Relaxed crystal structures

Ni2CoS4 (Fd-3m), relaxed in PBE:
{"group": "Fd-3m", "origin": 2, "cell": {"a": 9.388}, "sites": [["Co", "8a", 0.125, 0.125, 0.125], ["Ni", "16d", 0.5, 0.5, 0.5], ["S", "32e", 0.2562, 0.2562, 0.2562]]}

CsNi3S4 (P6/mmm), relaxed in PBE:
{"group": "P6/mmm", "cell": {"a": 5.681, "c": 7.013}, "sites": [["Cs", "1b", 0, 0, 0.5], ["Ni", "3f", 0.5, 0, 0], ["S", "4h", "1/3", "2/3", 0.2083]]}

Ni5Co4S8 (F-43m), relaxed in PBE:
{"group": "F-43m", "cell": {"a": 9.971}, "sites": [["Ni", "4b", 0.5, 0.5, 0.5], ["Co", "16e", 0.127, 0.127, 0.127], ["Ni", "16e", 0.8736, 0.8736, 0.8736], ["S", "4c", 0.25, 0.25, 0.25], ["S", "4d", 0.75, 0.75, 0.75], ["S", "24f", 0.2564, 0, 0]]}

CsNi3Se2S2 (P-3m1), relaxed in PBE:
{"group": "P-3m1", "cell": {"a": 5.783, "c": 7.152}, "sites": [["Cs", "1b", 0, 0, 0.5], ["Ni", "3e", 0.5, 0, 0], ["S", "2d", "1/3", "2/3", 0.1982], ["Se", "2d", "1/3", "2/3", 0.7735]]}

CsNi2PdS4 (Cmmm), relaxed in PBE:
{"group": "Cmmm", "cell": {"a": 5.397, "b": 10.932, "c": 7.009}, "sites": [["Cs", "2d", 0, 0, 0.5], ["Pd", "2b", 0.5, 0, 0], ["Ni", "4e", 0.25, 0.25, 0], ["S", "8n", 0, 0.334, 0.2111]]}

TlNi4S4 (Cmmm), relaxed in PBE:
{"group": "Cmmm", "cell": {"a": 5.334, "b": 12.909, "c": 5.353}, "sites": [["Tl", "2a", 0, 0, 0], ["Ni", "8m", 0.25, 0.25, 0.2482], ["S", "4i", 0, 0.3443, 0], ["S", "4j", 0, 0.1604, 0.5]]}

RbNi3S4 (P6/mmm), relaxed in PBE:
{"group": "P6/mmm", "cell": {"a": 5.652, "c": 6.846}, "sites": [["Rb", "1a", 0, 0, 0], ["Ni", "3g", 0.5, 0, 0.5], ["S", "4h", "1/3", "2/3", 0.2856]]}

Ni9Se6S2 (Fm-3m), relaxed in PBE:
{"group": "Fm-3m", "cell": {"a": 10.419}, "sites": [["Ni", "4b", 0.5, 0.5, 0.5], ["Ni", "32f", 0.1297, 0.1297, 0.1297], ["S", "8c", 0.25, 0.25, 0.25], ["Se", "24e", 0.2602, 0, 0]]}

Ni9Se2S6 (I4/mmm), relaxed in PBE:
{"group": "I4/mmm", "cell": {"a": 7.087, "c": 10.493}, "sites": [["Ni", "2b", 0, 0, 0.5], ["Ni", "16n", 0, 0.2631, 0.1213], ["S", "4d", 0, 0.5, 0.25], ["S", "8h", 0.2586, 0.2586, 0], ["Se", "4e", 0, 0, 0.2572]]}
